Relaxed structures from a DFT study of atomic F adsorbed on Al-terminated RuAl(100) precovered with 7.4 C per nm²

They can include metastable forms and reference structures, such as a clean host or a free molecule. Learned potentials proposed many of the starting structures, and made any amorphous part.

A slab (Al48C8Ru36), relaxed in rev-vdW-DF2 with the first 48 atoms held:
92
Lattice="10.7907 0 0 -4.1503 9.9606 0 0 0 22.5" pbc="T T F"
Al 0 0 6
Al 4.15 0.83 6
Al 8.3 1.66 6
Al 1.66 2.49 6
Al 5.81 3.32 6
Al -0.83 4.15 6
Al 3.32 4.98 6
Al 7.471 5.81 6
Al 0.83 6.64 6
Al 4.98 7.471 6
Al -1.66 8.3 6
Al 2.49 9.131 6
Ru 2.075 0.415 7.496
Ru 6.225 1.245 7.496
Ru -0.415 2.075 7.496
Ru 3.735 2.905 7.496
Ru 7.886 3.735 7.496
Ru 1.245 4.565 7.496
Ru 5.395 5.395 7.496
Ru -1.245 6.225 7.496
Ru 2.905 7.056 7.496
Ru 7.055 7.886 7.496
Ru 0.415 8.716 7.496
Ru 4.565 9.546 7.496
Al 0 0 8.993
Al 4.15 0.83 8.993
Al 8.3 1.66 8.993
Al 1.66 2.49 8.993
Al 5.81 3.32 8.993
Al -0.83 4.15 8.993
Al 3.32 4.98 8.993
Al 7.471 5.81 8.993
Al 0.83 6.64 8.993
Al 4.98 7.471 8.993
Al -1.66 8.3 8.993
Al 2.49 9.131 8.993
Ru 2.075 0.415 10.489
Ru 6.225 1.245 10.489
Ru -0.415 2.075 10.489
Ru 3.735 2.905 10.489
Ru 7.886 3.735 10.489
Ru 1.245 4.565 10.489
Ru 5.395 5.395 10.489
Ru -1.245 6.225 10.489
Ru 2.905 7.056 10.489
Ru 7.055 7.886 10.489
Ru 0.415 8.716 10.489
Ru 4.565 9.546 10.489
Al 1.69 2.55 11.887
Al 3.276 4.93 11.887
Al 5.025 7.52 11.887
Al 6.612 9.901 11.887
Al 4.135 0.828 11.97
Al 8.315 1.663 11.97
Al 5.807 3.335 11.97
Al -0.817 4.161 12.016
Al 7.475 5.828 12.017
Al 0.825 6.624 12.016
Al -1.675 8.29 12.017
Al 2.493 9.116 11.97
Ru 1.934 0.538 13.447
Ru -0.274 1.952 13.445
Ru 5.227 5.478 13.447
Ru 3.073 6.972 13.445
Ru 3.735 2.905 13.456
Ru 1.307 4.524 13.507
Ru 6.991 7.929 13.51
Ru 4.565 9.546 13.455
Ru 6.224 1.246 13.644
Ru 7.845 3.675 13.58
Ru 0.455 8.776 13.58
Ru -1.244 6.225 13.716
Al -0.721 4.089 14.912
Al 7.375 5.889 14.912
Al 0.929 6.563 14.912
Al -1.769 8.359 14.912
C 7.078 2.527 14.999
C 1.219 9.926 14.998
Al 1.622 2.512 15.276
Al 3.285 5.007 15.275
Al 5.006 7.441 15.28
Al -4.113 9.948 15.28
Al 3.818 1.079 15.414
Al 8.631 1.414 15.41
Al 5.452 3.531 15.414
Al 2.845 8.92 15.41
C 2.022 0.281 15.542
C -0.36 2.206 15.546
C 5.499 5.496 15.542
C 2.806 6.955 15.546
C 3.536 3.038 15.696
C 4.763 9.414 15.689

A slab (Al48C8Ru36), relaxed in rev-vdW-DF2 with the first 48 atoms held:
92
Lattice="10.7907 0 0 -4.1503 9.9606 0 0 0 22.5" pbc="T T F"
Al 0 0 6
Al 4.15 0.83 6
Al 8.3 1.66 6
Al 1.66 2.49 6
Al 5.81 3.32 6
Al -0.83 4.15 6
Al 3.32 4.98 6
Al 7.471 5.81 6
Al 0.83 6.64 6
Al 4.98 7.471 6
Al -1.66 8.3 6
Al 2.49 9.131 6
Ru 2.075 0.415 7.496
Ru 6.225 1.245 7.496
Ru -0.415 2.075 7.496
Ru 3.735 2.905 7.496
Ru 7.886 3.735 7.496
Ru 1.245 4.565 7.496
Ru 5.395 5.395 7.496
Ru -1.245 6.225 7.496
Ru 2.905 7.056 7.496
Ru 7.055 7.886 7.496
Ru 0.415 8.716 7.496
Ru 4.565 9.546 7.496
Al 0 0 8.993
Al 4.15 0.83 8.993
Al 8.3 1.66 8.993
Al 1.66 2.49 8.993
Al 5.81 3.32 8.993
Al -0.83 4.15 8.993
Al 3.32 4.98 8.993
Al 7.471 5.81 8.993
Al 0.83 6.64 8.993
Al 4.98 7.471 8.993
Al -1.66 8.3 8.993
Al 2.49 9.131 8.993
Ru 2.075 0.415 10.489
Ru 6.225 1.245 10.489
Ru -0.415 2.075 10.489
Ru 3.735 2.905 10.489
Ru 7.886 3.735 10.489
Ru 1.245 4.565 10.489
Ru 5.395 5.395 10.489
Ru -1.245 6.225 10.489
Ru 2.905 7.056 10.489
Ru 7.055 7.886 10.489
Ru 0.415 8.716 10.489
Ru 4.565 9.546 10.489
Al 8.311 1.647 11.94
Al 1.682 2.541 11.912
Al 3.279 4.952 11.907
Al 5.008 7.458 11.944
Al 2.504 9.127 11.937
Al -4.133 9.935 11.94
Al 4.156 0.87 11.984
Al 5.787 3.295 11.972
Al -0.836 4.184 11.967
Al 7.452 5.802 12.02
Al 0.795 6.634 11.966
Al -1.66 8.322 12.02
Ru -0.371 2.04 13.358
Ru 2.947 7.035 13.359
Ru 2.055 0.563 13.505
Ru 3.695 2.958 13.51
Ru 7.833 3.649 13.513
Ru 1.234 4.574 13.464
Ru 5.251 5.333 13.51
Ru 0.474 8.799 13.513
Ru 6.294 1.2 13.64
Ru 6.959 7.948 13.595
Ru 4.594 9.52 13.63
Ru -1.265 6.24 13.666
Al -0.775 4.09 14.895
Al 7.475 5.754 14.912
Al 0.905 6.615 14.897
Al -1.611 8.323 14.911
C 5.189 0.117 14.955
C 6.864 2.639 14.953
C 5.794 8.731 14.993
Al 8.589 1.669 15.061
Al 2.59 8.86 15.071
Al 1.526 2.711 15.171
Al 3.056 5.022 15.178
Al 0.164 0.386 15.466
Al 4.682 7.175 15.452
C 2.076 0.15 15.57
Al 3.719 1.176 15.612
Al 5.328 3.59 15.629
C 5.643 5.506 15.565
C -0.407 2.278 15.702
C 2.718 6.969 15.709
C 3.419 3.12 15.781

A slab (Al48C8Ru36), relaxed in rev-vdW-DF2 with the first 48 atoms held:
92
Lattice="10.7907 0 0 -4.1503 9.9606 0 0 0 22.5" pbc="T T F"
Al 0 0 6
Al 4.15 0.83 6
Al 8.3 1.66 6
Al 1.66 2.49 6
Al 5.81 3.32 6
Al -0.83 4.15 6
Al 3.32 4.98 6
Al 7.471 5.81 6
Al 0.83 6.64 6
Al 4.98 7.471 6
Al -1.66 8.3 6
Al 2.49 9.131 6
Ru 2.075 0.415 7.496
Ru 6.225 1.245 7.496
Ru -0.415 2.075 7.496
Ru 3.735 2.905 7.496
Ru 7.886 3.735 7.496
Ru 1.245 4.565 7.496
Ru 5.395 5.395 7.496
Ru -1.245 6.225 7.496
Ru 2.905 7.056 7.496
Ru 7.055 7.886 7.496
Ru 0.415 8.716 7.496
Ru 4.565 9.546 7.496
Al 0 0 8.993
Al 4.15 0.83 8.993
Al 8.3 1.66 8.993
Al 1.66 2.49 8.993
Al 5.81 3.32 8.993
Al -0.83 4.15 8.993
Al 3.32 4.98 8.993
Al 7.471 5.81 8.993
Al 0.83 6.64 8.993
Al 4.98 7.471 8.993
Al -1.66 8.3 8.993
Al 2.49 9.131 8.993
Ru 2.075 0.415 10.489
Ru 6.225 1.245 10.489
Ru -0.415 2.075 10.489
Ru 3.735 2.905 10.489
Ru 7.886 3.735 10.489
Ru 1.245 4.565 10.489
Ru 5.395 5.395 10.489
Ru -1.245 6.225 10.489
Ru 2.905 7.056 10.489
Ru 7.055 7.886 10.489
Ru 0.415 8.716 10.489
Ru 4.565 9.546 10.489
Al 3.322 5.011 11.94
Al 0.829 6.634 11.935
Al -4.119 9.947 11.928
Al 4.13 0.81 11.996
Al 8.273 1.675 11.957
Al 1.634 2.477 11.955
Al 5.819 3.341 11.998
Al -0.862 4.108 11.991
Al 7.478 5.779 12
Al 4.971 7.492 11.961
Al -1.628 8.317 12.006
Al 2.513 9.144 11.966
Ru -0.443 1.987 13.445
Ru 3.689 2.943 13.352
Ru 1.256 4.575 13.429
Ru -1.223 6.191 13.396
Ru 2.879 7.069 13.42
Ru 4.632 9.595 13.459
Ru 2.024 0.413 13.632
Ru 6.168 1.184 13.614
Ru 5.398 5.517 13.581
Ru 7.072 7.906 13.648
Ru 0.502 8.694 13.598
Ru 7.836 3.647 13.653
Al 5.616 3.383 14.927
C 5.255 0.032 14.976
C 6.299 6.591 15
C -2.86 9.185 15.032
Al 8.385 1.67 15.09
Al 1.676 2.749 15.085
Al -0.677 4.16 15.069
Al 3.219 5.007 15.098
Al 0.903 6.422 15.133
Al 3.813 1.262 15.224
Al 7.902 5.559 15.244
Al -1.35 7.956 15.154
Al 4.688 7.602 15.319
Al 2.619 8.896 15.443
Al 10.527 0.257 15.545
C -0.281 2.247 15.558
C 4.471 9.635 15.636
C 3.707 3.162 15.708
C -1.024 6.076 15.747
C 2.809 6.912 15.68

A slab (Al48C8Ru36), relaxed in rev-vdW-DF2 with the first 48 atoms held:
92
Lattice="10.7907 0 0 -4.1503 9.9606 0 0 0 22.5" pbc="T T F"
Al 0 0 6
Al 4.15 0.83 6
Al 8.3 1.66 6
Al 1.66 2.49 6
Al 5.81 3.32 6
Al -0.83 4.15 6
Al 3.32 4.98 6
Al 7.471 5.81 6
Al 0.83 6.64 6
Al 4.98 7.471 6
Al -1.66 8.3 6
Al 2.49 9.131 6
Ru 2.075 0.415 7.496
Ru 6.225 1.245 7.496
Ru -0.415 2.075 7.496
Ru 3.735 2.905 7.496
Ru 7.886 3.735 7.496
Ru 1.245 4.565 7.496
Ru 5.395 5.395 7.496
Ru -1.245 6.225 7.496
Ru 2.905 7.056 7.496
Ru 7.055 7.886 7.496
Ru 0.415 8.716 7.496
Ru 4.565 9.546 7.496
Al 0 0 8.993
Al 4.15 0.83 8.993
Al 8.3 1.66 8.993
Al 1.66 2.49 8.993
Al 5.81 3.32 8.993
Al -0.83 4.15 8.993
Al 3.32 4.98 8.993
Al 7.471 5.81 8.993
Al 0.83 6.64 8.993
Al 4.98 7.471 8.993
Al -1.66 8.3 8.993
Al 2.49 9.131 8.993
Ru 2.075 0.415 10.489
Ru 6.225 1.245 10.489
Ru -0.415 2.075 10.489
Ru 3.735 2.905 10.489
Ru 7.886 3.735 10.489
Ru 1.245 4.565 10.489
Ru 5.395 5.395 10.489
Ru -1.245 6.225 10.489
Ru 2.905 7.056 10.489
Ru 7.055 7.886 10.489
Ru 0.415 8.716 10.489
Ru 4.565 9.546 10.489
Al 10.756 0.012 11.934
Al 4.145 0.807 11.928
Al 1.636 2.506 11.93
Al 5.841 3.308 11.947
Al 3.322 4.995 11.949
Al 4.992 7.428 11.866
Al 8.299 1.625 12.023
Al -0.836 4.167 11.955
Al 7.496 5.83 11.984
Al 0.872 6.664 11.986
Al -1.699 8.322 11.972
Al 2.488 9.119 11.957
Ru 3.736 2.885 13.349
Ru 3.028 7.079 13.441
Ru 6.942 7.927 13.434
Ru 2.013 0.466 13.527
Ru 1.294 4.58 13.484
Ru 5.435 5.359 13.513
Ru -1.202 6.319 13.537
Ru 6.138 1.158 13.568
Ru -0.359 2.028 13.58
Ru 7.838 3.745 13.623
Ru 0.389 8.735 13.599
Ru 4.58 9.37 13.55
Al -0.765 4.2 14.709
Al 8.256 1.603 14.871
C 0.756 1.083 14.997
C 6.504 4.632 15.016
C 1.355 9.845 14.971
Al 3.85 1.002 15.086
Al 1.791 2.774 15.069
Al 5.556 3.005 15.149
Al 3.424 4.881 15.07
Al 7.709 6.092 15.114
Al 1.229 6.408 15.143
C -0.394 7.445 15.095
Al -1.995 8.518 15.099
Al 5.066 7.272 15.219
Al 2.796 8.734 15.637
C 4.44 9.755 15.604
C 3.666 2.916 15.716
C 3.146 6.784 15.735
C 6.997 7.8 15.745
Al 6.343 9.628 15.737

A slab (Al48C8FRu36), relaxed in rev-vdW-DF2 with the first 48 atoms held:
93
Lattice="10.7907 0 0 -4.1503 9.9606 0 0 0 25" pbc="T T F"
Al 0 0 6
Al 4.15 0.83 6
Al 8.3 1.66 6
Al 1.66 2.49 6
Al 5.81 3.32 6
Al -0.83 4.15 6
Al 3.32 4.98 6
Al 7.471 5.81 6
Al 0.83 6.64 6
Al 4.98 7.471 6
Al -1.66 8.3 6
Al 2.49 9.131 6
Ru 2.075 0.415 7.496
Ru 6.225 1.245 7.496
Ru -0.415 2.075 7.496
Ru 3.735 2.905 7.496
Ru 7.886 3.735 7.496
Ru 1.245 4.565 7.496
Ru 5.395 5.395 7.496
Ru -1.245 6.225 7.496
Ru 2.905 7.056 7.496
Ru 7.055 7.886 7.496
Ru 0.415 8.716 7.496
Ru 4.565 9.546 7.496
Al 0 0 8.993
Al 4.15 0.83 8.993
Al 8.3 1.66 8.993
Al 1.66 2.49 8.993
Al 5.81 3.32 8.993
Al -0.83 4.15 8.993
Al 3.32 4.98 8.993
Al 7.471 5.81 8.993
Al 0.83 6.64 8.993
Al 4.98 7.471 8.993
Al -1.66 8.3 8.993
Al 2.49 9.131 8.993
Ru 2.075 0.415 10.489
Ru 6.225 1.245 10.489
Ru -0.415 2.075 10.489
Ru 3.735 2.905 10.489
Ru 7.886 3.735 10.489
Ru 1.245 4.565 10.489
Ru 5.395 5.395 10.489
Ru -1.245 6.225 10.489
Ru 2.905 7.056 10.489
Ru 7.055 7.886 10.489
Ru 0.415 8.716 10.489
Ru 4.565 9.546 10.489
Al 4.137 0.852 11.831
Al 5.795 3.329 11.806
Al 5.01 7.46 11.946
Al 8.278 1.651 11.984
Al 1.691 2.497 11.97
Al -0.853 4.181 11.985
Al 3.323 4.939 11.954
Al 7.471 5.819 12.008
Al 0.779 6.645 11.98
Al -1.675 8.297 12.016
Al 2.488 9.155 11.982
Al -4.12 9.947 11.957
Ru 2.94 7.036 13.331
Ru -0.391 2.048 13.351
Ru 7.737 3.676 13.535
Ru 1.249 4.573 13.451
Ru 5.341 5.341 13.535
Ru 0.408 8.819 13.523
Ru 2.157 0.502 13.591
Ru 3.865 2.878 13.624
Ru 6.96 7.949 13.584
Ru 4.609 9.521 13.648
Ru -1.29 6.229 13.701
Ru 6.228 1.2 13.771
C 4.185 0.778 13.936
C 5.834 3.345 13.903
Al -0.845 4.075 14.907
Al 0.902 6.646 14.896
C 5.817 8.747 14.925
Al 8.492 1.756 15.007
Al 7.432 5.783 15.023
Al -1.666 8.272 15.02
Al 2.498 8.905 14.966
Al 1.46 2.777 15.146
Al 3.087 5.065 15.144
Al 0.229 0.4 15.525
Al 4.703 7.157 15.469
C -0.46 2.254 15.696
C 2.722 7.032 15.675
C 3.341 3.16 15.843
C 5.665 5.52 15.838
Al 3.55 1.201 15.888
C -2.069 9.938 15.932
Al 5.28 3.644 16.074
F 6.177 2.519 16.98

A slab (Al48C8FRu36), relaxed in rev-vdW-DF2 with the first 48 atoms held:
93
Lattice="10.7907 0 0 -4.1503 9.9606 0 0 0 25" pbc="T T F"
Al 0 0 6
Al 4.15 0.83 6
Al 8.3 1.66 6
Al 1.66 2.49 6
Al 5.81 3.32 6
Al -0.83 4.15 6
Al 3.32 4.98 6
Al 7.471 5.81 6
Al 0.83 6.64 6
Al 4.98 7.471 6
Al -1.66 8.3 6
Al 2.49 9.131 6
Ru 2.075 0.415 7.496
Ru 6.225 1.245 7.496
Ru -0.415 2.075 7.496
Ru 3.735 2.905 7.496
Ru 7.886 3.735 7.496
Ru 1.245 4.565 7.496
Ru 5.395 5.395 7.496
Ru -1.245 6.225 7.496
Ru 2.905 7.056 7.496
Ru 7.055 7.886 7.496
Ru 0.415 8.716 7.496
Ru 4.565 9.546 7.496
Al 0 0 8.993
Al 4.15 0.83 8.993
Al 8.3 1.66 8.993
Al 1.66 2.49 8.993
Al 5.81 3.32 8.993
Al -0.83 4.15 8.993
Al 3.32 4.98 8.993
Al 7.471 5.81 8.993
Al 0.83 6.64 8.993
Al 4.98 7.471 8.993
Al -1.66 8.3 8.993
Al 2.49 9.131 8.993
Ru 2.075 0.415 10.489
Ru 6.225 1.245 10.489
Ru -0.415 2.075 10.489
Ru 3.735 2.905 10.489
Ru 7.886 3.735 10.489
Ru 1.245 4.565 10.489
Ru 5.395 5.395 10.489
Ru -1.245 6.225 10.489
Ru 2.905 7.056 10.489
Ru 7.055 7.886 10.489
Ru 0.415 8.716 10.489
Ru 4.565 9.546 10.489
Al 5.78 3.325 11.79
Al 1.684 2.548 11.901
Al -4.131 9.924 11.946
Al 4.142 0.836 11.956
Al 8.317 1.649 11.963
Al -0.859 4.18 11.988
Al 3.32 4.942 11.971
Al 7.473 5.808 12.001
Al 0.789 6.629 11.977
Al 4.993 7.445 11.953
Al -1.672 8.322 12.038
Al 2.493 9.148 11.957
Ru -0.348 2.037 13.354
Ru 2.93 7.052 13.35
Ru 2.052 0.605 13.538
Ru 7.75 3.655 13.514
Ru 1.239 4.557 13.464
Ru 5.36 5.288 13.536
Ru 0.469 8.8 13.544
Ru 3.77 2.858 13.572
Ru 6.912 7.898 13.603
Ru 4.583 9.528 13.648
Ru 6.212 1.242 13.717
Ru -1.287 6.229 13.684
C 5.774 3.251 13.858
Al -0.849 4.08 14.886
Al 0.924 6.587 14.905
Al -1.632 8.303 14.905
C 5.166 0.119 14.96
Al 8.498 1.771 14.983
Al 7.463 5.741 15.024
C 5.778 8.726 14.966
Al 3.128 5.018 15.114
Al 2.611 8.855 15.092
Al 1.489 2.778 15.237
Al 0.109 0.409 15.47
Al 4.739 7.094 15.484
C 2.035 0.13 15.554
Al 3.681 1.168 15.682
C -0.456 2.282 15.694
C 2.747 6.964 15.693
C 3.394 3.116 15.837
C 5.706 5.469 15.843
Al 5.326 3.599 16.057
F 6.325 2.535 16.93

A slab (Al48C8Ru36), relaxed in rev-vdW-DF2 with the first 48 atoms held:
92
Lattice="10.7907 0 0 -4.1503 9.9606 0 0 0 25" pbc="T T F"
Al 0 0 6
Al 4.15 0.83 6
Al 8.3 1.66 6
Al 1.66 2.49 6
Al 5.81 3.32 6
Al -0.83 4.15 6
Al 3.32 4.98 6
Al 7.471 5.81 6
Al 0.83 6.64 6
Al 4.98 7.471 6
Al -1.66 8.3 6
Al 2.49 9.131 6
Ru 2.075 0.415 7.496
Ru 6.225 1.245 7.496
Ru -0.415 2.075 7.496
Ru 3.735 2.905 7.496
Ru 7.886 3.735 7.496
Ru 1.245 4.565 7.496
Ru 5.395 5.395 7.496
Ru -1.245 6.225 7.496
Ru 2.905 7.056 7.496
Ru 7.055 7.886 7.496
Ru 0.415 8.716 7.496
Ru 4.565 9.546 7.496
Al 0 0 8.993
Al 4.15 0.83 8.993
Al 8.3 1.66 8.993
Al 1.66 2.49 8.993
Al 5.81 3.32 8.993
Al -0.83 4.15 8.993
Al 3.32 4.98 8.993
Al 7.471 5.81 8.993
Al 0.83 6.64 8.993
Al 4.98 7.471 8.993
Al -1.66 8.3 8.993
Al 2.49 9.131 8.993
Ru 2.075 0.415 10.489
Ru 6.225 1.245 10.489
Ru -0.415 2.075 10.489
Ru 3.735 2.905 10.489
Ru 7.886 3.735 10.489
Ru 1.245 4.565 10.489
Ru 5.395 5.395 10.489
Ru -1.245 6.225 10.489
Ru 2.905 7.056 10.489
Ru 7.055 7.886 10.489
Ru 0.415 8.716 10.489
Ru 4.565 9.546 10.489
Al 4.137 0.849 11.816
Al 5.789 3.326 11.816
Al 8.271 1.651 11.986
Al 1.691 2.494 11.959
Al -0.855 4.184 11.979
Al 3.329 4.949 11.958
Al 7.47 5.824 12.012
Al 0.788 6.649 11.979
Al 5.011 7.454 11.952
Al -1.673 8.296 12.012
Al 2.487 9.162 11.986
Al -4.123 9.941 11.953
Ru -0.393 2.045 13.34
Ru 2.941 7.046 13.338
Ru 1.244 4.566 13.442
Ru 7.77 3.687 13.527
Ru 0.416 8.841 13.527
Ru 2.136 0.489 13.582
Ru 3.819 2.852 13.581
Ru 5.35 5.315 13.583
Ru 6.958 7.951 13.595
Ru 4.606 9.518 13.646
Ru -1.268 6.242 13.688
C 4.161 0.794 13.901
Ru 6.24 1.234 13.873
C 5.848 3.329 13.901
Al -0.82 4.075 14.895
Al 0.904 6.661 14.895
C 5.794 8.732 14.931
Al 8.523 1.74 14.991
Al 7.493 5.811 15.018
Al -1.652 8.283 15.018
Al 2.502 8.895 14.991
Al 1.472 2.736 15.119
Al 3.02 5.061 15.118
Al 0.23 0.384 15.509
Al 4.717 7.115 15.507
C -0.448 2.25 15.693
C 2.732 7.018 15.693
C 3.357 3.161 15.819
Al 3.595 1.194 15.864
Al 5.264 3.699 15.862
C 5.79 5.546 15.92
C -2.059 9.959 15.92
